Relaxed point defects in ZnGeP2 (I-42d)

Each is one defect in a periodic cell, named by the atoms that it adds and removes. Nearby atoms may have rearranged, and its site needn't be the most stable one. Unless it was free, the lattice is the bulk crystal's, which may come from another functional.

P in place of one Ge atom (Ge31P65Zn32, charge +1), relaxed in r2SCAN:
128
Lattice="0 -10.8941 -10.7288 -10.8941 0 -10.7288 10.8941 0 -10.7288" pbc="T T T"
P -1.299 -9.609 -28.099
P 0.002 -10.892 -26.823
Zn -2.719 -8.163 -26.805
P 1.285 -9.591 -25.539
P -4.117 -9.524 -25.488
P -1.344 -6.793 -25.482
Zn -2.725 -10.866 -24.156
Ge -0.036 -8.175 -24.147
P -6.81 -9.512 -22.796
P -1.367 -9.514 -22.79
P 4.079 -9.513 -22.816
P -4.083 -6.824 -22.798
P 1.366 -6.849 -22.82
P -1.353 -4.061 -22.799
Zn 0.003 -10.89 -21.452
Zn 5.452 -10.889 -21.456
Ge -2.73 -8.164 -21.452
Ge 2.724 -8.177 -21.461
Zn 0.007 -5.448 -21.462
Ge -2.722 -2.728 -21.461
Ge 2.721 -2.72 -21.454
P -9.515 -9.524 -20.123
P -4.061 -9.534 -20.112
P 1.384 -9.528 -20.116
P 6.851 -9.53 -20.095
P -6.826 -6.806 -20.115
P -1.378 -6.809 -20.115
P 4.063 -6.808 -20.124
P -4.061 -4.081 -20.114
P 1.384 -4.076 -20.1
P -1.373 -1.364 -20.12
Ge -8.175 -10.854 -18.766
Ge -2.716 -10.892 -18.773
Ge 2.72 -10.891 -18.773
Zn -10.866 -8.165 -18.764
Zn -5.436 -8.161 -18.781
Zn 0 -8.171 -18.775
Zn 5.445 -8.169 -18.779
Ge 2.726 -5.453 -18.773
Ge -2.725 -5.449 -18.778
Zn -0.023 -2.725 -18.76
Ge -2.714 -0.034 -18.765
P -1.359 -9.552 -17.432
P -6.793 -9.546 -17.43
P 4.084 -9.55 -17.438
P -9.527 -6.774 -17.425
P -4.078 -6.789 -17.43
P 1.364 -6.791 -17.434
P 6.814 -6.789 -17.44
P -6.811 -4.101 -17.431
P -1.362 -4.117 -17.423
P 4.086 -4.103 -17.439
P -4.098 -1.342 -17.431
P 1.304 -1.282 -17.372
Ge 0.003 -10.892 -16.093
Ge 5.435 -10.889 -16.094
Zn -8.167 -8.172 -16.114
Zn -2.717 -8.171 -16.093
Zn 2.724 -8.173 -16.095
Ge 0.003 -5.46 -16.089
Ge -5.444 -5.444 -16.1
Ge 5.451 -5.446 -16.082
Zn -2.722 -2.715 -16.114
Zn 2.727 -2.727 -16.076
P 1.342 -9.531 -14.752
P 4.107 -6.813 -14.752
P 1.351 -4.098 -14.753
P 6.794 -4.077 -14.753
P 4.122 -1.365 -14.759
P -1.281 -1.3 -14.811
P -4.1 -9.531 -14.75
P -6.79 -6.811 -14.747
P -1.339 -6.811 -14.746
P -9.549 -4.079 -14.747
P -4.099 -4.077 -14.748
P -6.79 -1.359 -14.749
Zn 2.722 -10.889 -13.413
Ge -5.439 -8.169 -13.412
Ge 0.003 -8.174 -13.41
Ge 5.445 -8.165 -13.402
Zn 2.735 -5.453 -13.405
Zn -8.168 -5.442 -13.413
Zn -2.722 -5.449 -13.413
Zn 8.168 -5.434 -13.406
Ge -5.451 -2.723 -13.413
Ge 0.042 -2.715 -13.419
Ge 5.456 -2.724 -13.404
Zn 2.728 -0.025 -13.427
P -1.359 -9.511 -12.068
P -4.081 -6.83 -12.063
P 1.359 -6.828 -12.071
P -6.807 -4.061 -12.063
P 4.089 -4.062 -12.069
P -1.361 -4.041 -12.093
P -9.528 -1.381 -12.068
P -4.075 -1.379 -12.086
P 1.37 -1.375 -12.061
P 6.816 -1.377 -12.068
Zn 0.005 -10.893 -10.737
Ge -2.715 -8.172 -10.726
Ge 2.729 -8.16 -10.733
Zn -5.444 -5.446 -10.731
Zn -0.002 -5.44 -10.735
Zn 5.451 -5.442 -10.728
Ge -2.718 -2.715 -10.733
Ge 2.735 -2.724 -10.722
Zn -5.445 0 -10.727
P -1.38 -6.814 -9.373
P -4.059 -4.082 -9.396
P 1.382 -4.08 -9.388
P -6.847 -1.36 -9.366
P -1.381 -1.359 -9.389
P 4.065 -1.354 -9.383
Ge 2.729 -5.441 -8.051
Zn 5.442 -2.726 -8.052
Ge -2.722 -5.438 -8.045
Zn -5.44 -2.722 -8.05
Zn 0.004 -2.715 -8.048
P -1.359 -4.1 -6.708
P -4.079 -1.341 -6.71
P 1.363 -1.338 -6.704
Ge 0.003 -5.43 -5.362
Zn -2.717 -2.717 -5.368
Zn 2.723 -2.718 -5.365
Ge -5.43 -0.001 -5.366
P -1.337 -1.359 -4.025
Ge 0.002 -2.716 -2.683
Zn -2.715 0.001 -2.685
